Relaxed point defects in Eu4Hf13N21 (C2/m)

Each is one defect in a periodic cell, named by the atoms that it adds and removes. Nearby atoms may have rearranged, and its site needn't be the most stable one. Unless it was free, the lattice is the bulk crystal's, which may come from another functional.

One N vacancy (Eu20Hf65N104, net moment 127.2 μB), relaxed in r2SCAN:
189
Lattice="5.3196 -7.9912 -0.0014 5.3196 7.9912 -0.0014 -2.7488 0 28.6319" pbc="T T T"
N 3.936 -3.192 0.693
N 9.237 -1.577 0.705
N 3.913 0 0.669
N 9.237 1.577 0.705
N 3.936 3.192 0.693
Hf 7.688 0 1.183
Hf 7.837 -3.172 1.536
Hf 2.513 -1.596 1.529
Hf 2.513 1.596 1.529
Hf 7.837 3.172 1.536
N 6.471 -1.559 1.849
N 6.471 1.559 1.849
N 6.446 -4.798 1.868
N 1.123 0 1.86
N 6.446 4.798 1.868
Eu 5.195 -6.363 3.35
Eu 5.195 6.363 3.35
N 3.373 -4.862 3.401
Eu 5.085 -3.193 3.359
N 3.359 -1.602 3.401
Eu 5.125 0 3.356
N 3.359 1.602 3.401
Eu 5.085 3.193 3.359
N 3.373 4.862 3.401
N 6.433 -4.796 4.936
N 1.102 0 4.941
N 6.433 4.796 4.936
N 6.447 -1.563 4.955
N 6.447 1.563 4.955
Hf 7.822 -3.175 5.229
Hf 2.491 -1.595 5.238
Hf 2.491 1.595 5.238
Hf 7.822 3.175 5.229
Hf 7.653 0 5.602
N 3.883 -6.415 6.12
N 3.901 -3.198 6.131
N 3.901 3.198 6.131
N 3.883 6.415 6.12
N 3.877 0 6.156
Hf 5.337 -4.804 6.782
Hf 5.253 -1.649 6.79
Hf -0.015 0 6.776
Hf 5.253 1.649 6.79
Hf 5.337 4.804 6.782
N 6.717 -3.211 7.495
N 1.403 -1.603 7.494
N 6.754 0 7.453
N 1.403 1.603 7.494
N 6.717 3.211 7.495
Hf 2.819 -3.199 8.323
Hf 2.829 0 8.306
Hf 2.819 3.199 8.323
Hf 8.162 -1.623 8.369
Hf 8.162 1.623 8.369
N 4.2 -4.804 8.644
N 4.213 -1.597 8.648
N 4.213 1.597 8.648
N 4.2 4.804 8.644
N 9.522 0 8.661
Eu 5.548 -3.203 10.124
Eu 0.252 -1.592 10.128
Eu 5.527 0 10.149
Eu 0.252 1.592 10.128
Eu 5.548 3.203 10.124
N 1.997 -3.198 10.217
N 7.29 -1.593 10.226
N 2.004 0 10.216
N 7.29 1.593 10.226
N 1.997 3.198 10.217
N 4.239 -4.797 11.78
N 4.238 -1.598 11.784
N -1.082 0 11.783
N 4.238 1.598 11.784
N 4.239 4.797 11.78
Hf 2.838 -3.197 12.031
Hf 8.157 -1.597 12.03
Hf 2.832 0 12.033
Hf 8.157 1.597 12.03
Hf 2.838 3.197 12.031
N 6.776 -3.197 13.005
N 1.455 -1.598 13.003
N 6.775 0 13.006
N 1.455 1.598 13.003
N 6.776 3.197 13.005
Hf 5.336 -4.795 13.531
Hf 5.335 -1.599 13.533
Hf 0.014 0 13.534
Hf 5.335 1.599 13.533
Hf 5.336 4.795 13.531
N 3.934 -6.393 14.315
N 3.935 -3.197 14.317
N 3.936 0 14.32
N 3.935 3.197 14.317
N 3.934 6.393 14.315
Hf 2.54 -4.794 15.115
Hf 2.541 -1.598 15.116
Hf 7.859 0 15.115
Hf 2.541 1.598 15.116
Hf 2.54 4.794 15.115
N 1.098 -3.196 15.631
N 6.418 -1.599 15.631
N 1.098 0 15.63
N 6.418 1.599 15.631
N 1.098 3.196 15.631
Hf 5.042 -3.197 16.621
Hf -0.278 -1.598 16.622
Hf 5.041 0 16.621
Hf -0.278 1.598 16.622
Hf 5.042 3.197 16.621
N 3.639 -4.795 16.858
N 3.639 -1.599 16.859
N 8.959 0 16.857
N 3.639 1.599 16.859
N 3.639 4.795 16.858
N 5.897 -3.197 18.42
N 0.577 -1.598 18.42
N 5.897 0 18.42
N 0.577 1.598 18.42
N 5.897 3.197 18.42
Eu 2.323 -3.197 18.533
Eu 7.642 -1.598 18.531
Eu 2.322 0 18.533
Eu 7.642 1.598 18.531
Eu 2.323 3.197 18.533
N 3.679 -4.795 19.978
N 3.68 -1.599 19.976
N -1.641 0 19.979
N 3.68 1.599 19.976
N 3.679 4.795 19.978
Hf 5.051 -3.197 20.323
Hf -0.269 -1.598 20.323
Hf 5.05 0 20.323
Hf -0.269 1.598 20.323
Hf 5.051 3.197 20.323
N 1.162 -3.197 21.138
N 6.48 -1.598 21.139
N 1.162 0 21.135
N 6.48 1.598 21.139
N 1.162 3.197 21.138
Hf 2.575 -4.795 21.843
Hf 2.574 -1.599 21.84
Hf 7.893 0 21.841
Hf 2.574 1.599 21.84
Hf 2.575 4.795 21.843
N 3.996 -6.394 22.492
N 3.996 -3.198 22.49
N 3.995 0 22.49
N 3.996 3.198 22.49
N 3.996 6.394 22.492
Hf 0.09 -3.197 23.372
Hf 5.411 -1.598 23.37
Hf 0.085 0 23.371
Hf 5.411 1.598 23.37
Hf 0.09 3.197 23.372
N 1.466 -4.795 23.682
N 1.465 -1.598 23.677
N 6.784 0 23.678
N 1.465 1.598 23.677
N 1.466 4.795 23.682
Eu 2.828 -6.398 25.209
N 4.552 -4.794 25.227
Eu 2.808 -3.202 25.205
N 4.53 -1.596 25.219
N -0.763 0 25.23
Eu 2.795 0 25.181
N 4.53 1.596 25.219
Eu 2.808 3.202 25.205
N 4.552 4.794 25.227
Eu 2.828 6.398 25.209
N 1.471 -4.801 26.789
N 1.482 -1.597 26.78
N 6.791 0 26.773
N 1.482 1.597 26.78
N 1.471 4.801 26.789
Hf 5.428 -1.622 27.034
Hf 5.428 1.622 27.034
Hf 0.09 -3.198 27.076
Hf 0.101 0 27.088
Hf 0.09 3.198 27.076
N 4.003 -3.21 27.969
N -1.313 -1.602 27.966
N 4.029 0 27.983
N -1.313 1.602 27.966
N 4.003 3.21 27.969
Hf 2.614 -4.803 28.618
Hf 2.532 -1.647 28.611
Hf -2.731 0 28.622
Hf 2.532 1.647 28.611
Hf 2.614 4.803 28.618
